Relaxed structures from a DFT study of a free-standing (111) film of 3 cation layers cut from monoclinic (P21/c) Hf0.5Zr0.5O2; Hf and Zr in alternate planes, bare

They can include metastable forms, forms that only their symmetry keeps from distorting, and reference structures, such as a clean host or a free molecule. Many lattices were held, and may come from another functional. Learned potentials proposed many of the starting structures, and made any amorphous part.

A film (6 Hf, 24 O and 6 Zr atoms), relaxed in r2SCAN+rVV10:
36
Lattice="7.2949 0 0 -3.1298 6.7151 0 0 0 21.8" pbc="T T F"
O -1.134 6.08 6.99
O -0.336 1.22 7.312
O 1.745 5.385 7.26
O 3.452 2.066 7.518
Zr 1.631 1.044 7.935
Zr 5.21 0.646 7.985
Hf 3.173 4.099 8.25
Hf -0.129 4.846 8.209
O 1.26 3.227 8.59
O 5.249 4.066 8.585
O 0.138 6.617 9.147
O 3.155 5.943 9.232
O 5.471 1.566 9.798
O 1.099 0.945 10.005
O 3.255 3.451 10.178
O -0.171 4.389 10.388
Zr 5.274 3.379 10.665
Zr 1.364 2.932 10.821
Hf 6.568 0.192 10.999
Hf -0.479 6.464 11.161
O -2.336 5.481 11.446
O 1.553 6.385 11.621
O -0.465 2.165 11.835
O 2.511 1.562 12.011
O 1.67 3.887 12.595
O 4.668 3.217 12.694
O -0.437 5.805 13.201
O 3.518 6.646 13.242
Zr 1.626 5.746 13.586
Zr 4.953 4.996 13.655
Hf 2.735 2.479 13.81
Hf 6.313 2.062 13.858
O 4.468 1.113 14.309
O 0.976 1.892 14.468
O 3.064 4.427 14.575
O -1.288 3.771 14.81
